Relaxed structures: amorphous As34Ga27Se39

A learned potential made each cell by melting and quenching, and DFT then relaxed it at 0 K.

A cell of the glass, with its volume free (As35Ga27Se40), relaxed in r2SCAN+rVV10:
102
Lattice="13.9845 0 0 0 13.9845 0 0 0 13.9845" pbc="T T T"
Ga 2.472 9.097 0.028
As 8.591 12.299 0.148
As 0.767 4.086 0.204
Se 3.447 6.963 0.226
As 7.307 10.115 0.202
Ga 2.213 2.02 0.253
Ga 5.061 10.998 0.264
Se 5.09 13.42 0.275
Se 1.275 13.841 0.56
As 11.611 5.861 0.987
Ga 13.69 7.41 1.128
Se 11.148 1.788 1.235
As 1.695 5.949 1.533
Ga 3.087 13 1.71
As 5.078 3.995 1.808
Se 3.312 10.525 1.963
As 10.006 12.503 2.033
As 12.822 3.933 2.092
As 10.183 7.305 2.37
As 3.08 2.703 2.473
As 6.457 6.97 2.538
As 8.691 3.925 2.631
Se 13.69 12.358 2.814
As 6.64 2.535 3.024
Se 13.55 8.872 3.059
Se 8.347 13.529 3.537
Se 3.76 0.573 3.552
As 13.61 0.655 3.631
As 8.453 6.135 3.727
As 4.864 5.542 3.793
As 6.131 9.144 3.785
Ga 12.033 7.249 3.998
Se 8.476 9.697 4.003
Se 13.285 5.182 4.134
As 12.168 11.376 4.473
Se 9.937 3.34 4.658
Ga 1.704 0.923 4.983
Ga 9.694 0.905 5.088
As 6.054 3.735 5.115
As 11.924 13.743 5.221
Ga 8.185 11.834 5.291
Se 1.941 3.214 5.732
As 5.527 7.96 5.873
As 0.123 10.774 5.899
Se 11.209 7.634 6.345
Ga 9.253 9.09 6.311
Ga 8.145 3.405 6.447
Se 6.059 12.03 6.372
Ga 4.103 3.244 6.601
Se 2.36 13.335 6.76
As 3.665 9.274 6.909
Se 9.896 11.35 6.89
Se 8.513 1.139 7.13
As 13.422 2.206 7.096
Se 0.522 6.802 7.056
Ga 13.158 8.921 7.222
Se 4.202 5.544 7.483
As 7.235 8.331 7.57
As 12.325 13.933 7.594
As 0.307 12.39 7.769
Se 11.872 3.819 8.031
Ga 2.616 7.419 8.109
Se 8.344 5.027 8.176
As 6.666 10.674 8.229
Se 4.624 2.046 8.686
Ga 2.591 0.688 8.846
Ga 13.528 5.382 8.799
Ga 6.144 5.33 8.869
As 4.387 10.356 8.991
As 0.434 1.714 9.282
Se 9.602 7.918 9.501
Se 13.242 9.918 9.55
As 1.202 3.907 9.974
Ga 10.974 9.623 10.345
Se 10.096 11.953 10.337
Ga 3.677 3.627 10.413
Ga 7.706 11.632 10.352
Se 2.429 7.38 10.493
Se 2.756 13.06 10.607
Se 12.604 6.479 10.705
Se 6.693 13.826 10.826
Ga 0.233 8.144 11.005
As 4.875 8.767 10.976
Se 5.421 5.153 11.057
Se 10.143 1.278 11.705
Ga 8.83 8.003 11.769
As 7.097 9.731 11.78
Ga 4.418 0.018 11.95
As 13.553 3.85 11.989
Se 13.967 1.526 12.294
Se 3.637 10.389 12.312
Se 3.986 2.353 12.517
Ga 8.1 0.394 12.762
Se 10.812 9.098 12.755
Ga 10.445 11.513 12.775
As 10.404 5.121 12.89
Se 8.263 6.125 13.129
Ga 11.941 0.603 13.245
Se 0.166 9.092 13.337
Se 12.566 12.311 13.261
Ga 9.691 2.883 13.631
Se 7.352 2.357 13.84

A cell of the glass, with its volume free (As35Ga27Se40), relaxed in r2SCAN+rVV10:
102
Lattice="13.8774 0 0 0 13.8774 0 0 0 13.8774" pbc="T T T"
Ga 0.636 11.053 0.076
Ga 7.508 11.799 0.11
Ga 6.263 5.494 0.202
Ga 11.6 2.424 0.3
Se 3.793 1.069 0.499
Se 12.188 10.762 0.553
Se 3.956 5.375 0.771
Se 7.408 0.113 0.896
Se 0.078 7.366 0.961
Ga 6.256 8.521 1.227
Se 11.093 4.46 1.447
Se 11.416 0.357 1.61
Se 8.094 10.105 1.688
Ga 4.039 11.138 1.731
Se 7.497 6.584 1.847
Se 1.777 12.118 1.928
Se 4.141 8.894 2.323
Ga 9.092 0.226 2.515
As 1.204 4.127 2.728
As 4.42 5.719 3.132
Se 5.215 12.62 3.338
Se 8.244 2.365 3.35
Ga 12.726 4.484 3.387
As 4.597 3.281 3.487
As 2.046 6.223 3.622
Ga 7.166 11.182 3.639
As 2.345 2.394 4.014
Se 12.464 6.757 3.961
Se 12.571 10.282 3.983
Ga 0.701 11.511 4.152
Se 9.28 12.318 4.175
Se 0.143 13.749 4.74
Se 11.99 2.667 4.889
Se 6.661 9.357 5.034
As 6.871 1.309 5.181
Ga 9.652 2.9 5.276
Se 8.986 5.314 5.339
Se 2.452 10.268 5.33
Ga 4.346 11.795 5.512
As 5.862 3.534 5.609
Ga 11.148 6.506 5.868
As 1.814 5.903 6.048
Se 10.075 8.707 6.237
Se 3.336 0.012 6.343
As 2.225 3.426 6.291
Ga 12.163 10.111 6.314
Se 3.996 6.697 6.647
Ga 9.223 13 6.577
As 8.604 1.477 6.946
Ga 0.821 0.174 6.956
As 5.89 10.498 6.973
Ga 12.405 3.348 7.275
Se 11.535 12.308 7.301
As 7.877 5.049 7.494
As 4.459 2.951 7.568
As 7.072 7.427 7.619
Se 13.682 8.771 7.558
Ga 1.571 10.308 7.637
As 5.112 0.575 7.869
As 0.722 2.47 7.887
As 12.08 5.705 7.96
Se 7.78 11.643 7.969
As 9.249 8.35 8.502
Se 11.156 1.776 8.605
Se 0.883 12.4 8.745
As 9.827 5.885 8.828
Ga 3.275 7.515 8.799
Se 3.268 9.805 9.225
As 5.529 4.122 9.602
Ga 12.421 11.849 9.581
Se 1.799 5.891 9.671
As 7.263 2.381 9.803
As 5.852 7.431 9.765
As 4.297 13.839 10.1
Se 11.876 9.648 10.363
As 2.683 1.875 10.503
Ga 12.157 1.998 10.719
As 0.232 7.289 10.903
As 6.403 0.573 11.216
As 9.524 5.853 11.313
As 7.117 8.923 11.311
As 0.036 3.56 11.365
As 3.936 3.727 11.424
As 12.445 5.518 11.511
As 12.617 13.483 11.508
Ga 8.532 3.558 11.613
As 7.091 6.498 11.676
Se 0.948 12.877 12.22
Se 10.228 1.868 12.259
Se 9.324 11.719 12.32
Se 1.872 9.692 12.514
Ga 10.924 9.74 12.528
Ga 2.039 1.144 12.804
Ga 5.271 2.128 12.756
As 5.224 8.956 12.885
As 1.617 7.333 12.999
Se 5.148 11.383 13.282
Ga 11.244 12.784 13.467
Se 0.157 2.705 13.63
Se 7.252 3.352 13.707
Se 10.114 7.8 13.654
Ga 12.064 6.331 13.818

A cell of the glass, with its volume free (As35Ga27Se40), relaxed in r2SCAN+rVV10:
102
Lattice="13.9575 0 0 0 13.9575 0 0 0 13.9575" pbc="T T T"
Ga 4.778 1.723 0.045
Se 11.245 1.576 0.068
Se 7.199 2.468 0.118
Se 10.898 5.434 0.218
Ga 1.217 7.932 0.228
Se 1.772 10.329 0.429
Se 3.001 6.34 0.623
Se 5.627 9.503 0.647
Ga 5.413 7.095 0.807
Se 8.648 12.658 1.056
Ga 11.024 13.377 1.176
Ga 12.886 5.007 1.44
As 8.975 8.29 1.831
Se 3.518 2.383 1.959
Se 13.848 7.167 2.12
As 7.03 9.763 2.541
As 10.126 10.189 2.842
Ga 2.83 10.96 2.758
As 13.349 11.615 2.779
Se 4.667 12.473 2.833
As 7.598 4.957 2.903
Ga 2.182 6.794 2.903
Se 12.776 3.186 3.041
As 5.513 6.227 3.106
Se 11.727 13.259 3.441
Ga 3.993 0.704 3.553
As 12.367 9.484 3.647
As 9.044 6.755 3.749
Se 3.135 8.819 3.802
Se 1.202 12.025 4.231
As 11.431 6.452 4.3
As 5.904 8.368 4.302
Ga 0.679 3.588 4.604
As 6.039 1.554 4.941
Se 1.91 5.577 4.912
As 7.738 13.722 4.889
Ga 11.357 4.115 4.986
Ga 7.106 3.894 5.067
As 2.105 1.609 5.191
As 9.101 10.361 5.164
As 8.078 8.096 5.553
As 11.394 9.801 5.853
As 12.754 1.186 5.989
As 9.28 3.261 6.067
As 6.409 11.965 6.121
As 0.596 9.047 6.247
As 3.617 3.1 6.431
As 11.124 7.406 6.54
Se 13.152 3.603 6.62
Se 5.859 5.278 6.6
As 4.282 13.189 6.738
As 0.913 0.241 6.844
Ga 9.04 0.823 6.756
As 5.278 1.425 7.281
Se 4.6 9.35 7.426
Ga 7.706 6.383 7.538
As 13.414 7.212 7.497
As 13.066 10.677 7.453
Se 11.267 0.253 7.557
Se 9.615 4.884 7.786
Ga 2.302 9.431 8.021
Ga 7.591 12.152 8.291
Se 9.664 10.856 8.475
Se 2.547 3.704 8.558
Se 7.841 0.541 8.771
Ga 1.411 1.545 8.887
As 1.656 11.713 8.902
As 12.329 8.877 9.031
As 3.981 12.504 9.134
As 11.739 3.203 9.488
Ga 5.43 9.085 9.628
Se 7.388 7.487 9.666
Se 2.146 7.69 9.85
Se 6.498 3.536 10.065
Se 12.714 5.329 10.144
Ga 4.301 2.791 10.23
Ga 8.579 9.639 10.19
Se 3.166 0.548 10.304
Se 6.598 11.084 10.387
As 13.555 1.929 10.647
Ga 0.181 8.875 10.639
Se 12.497 13.715 10.643
Se 9.926 2.967 10.971
As 1.18 11.058 11.199
As 3.853 8.346 11.466
Se 8.859 13.211 11.517
Ga 10.578 0.86 11.803
Se 9.495 9.221 12.337
Ga 6.187 4.108 12.365
As 3.277 10.636 12.387
Se 3.775 3.484 12.507
Ga 12.568 5.528 12.493
Ga 13.755 12.687 12.535
Se 13.304 7.949 12.682
Se 6.821 6.267 13.041
Ga 9.621 11.46 13.013
Se 5.146 13.538 13.047
Ga 13.596 1.977 13.238
Ga 7.418 0.13 13.376
Se 0.441 4.207 13.621
Se 11.976 11.543 13.802
Se 1.05 0.205 13.884
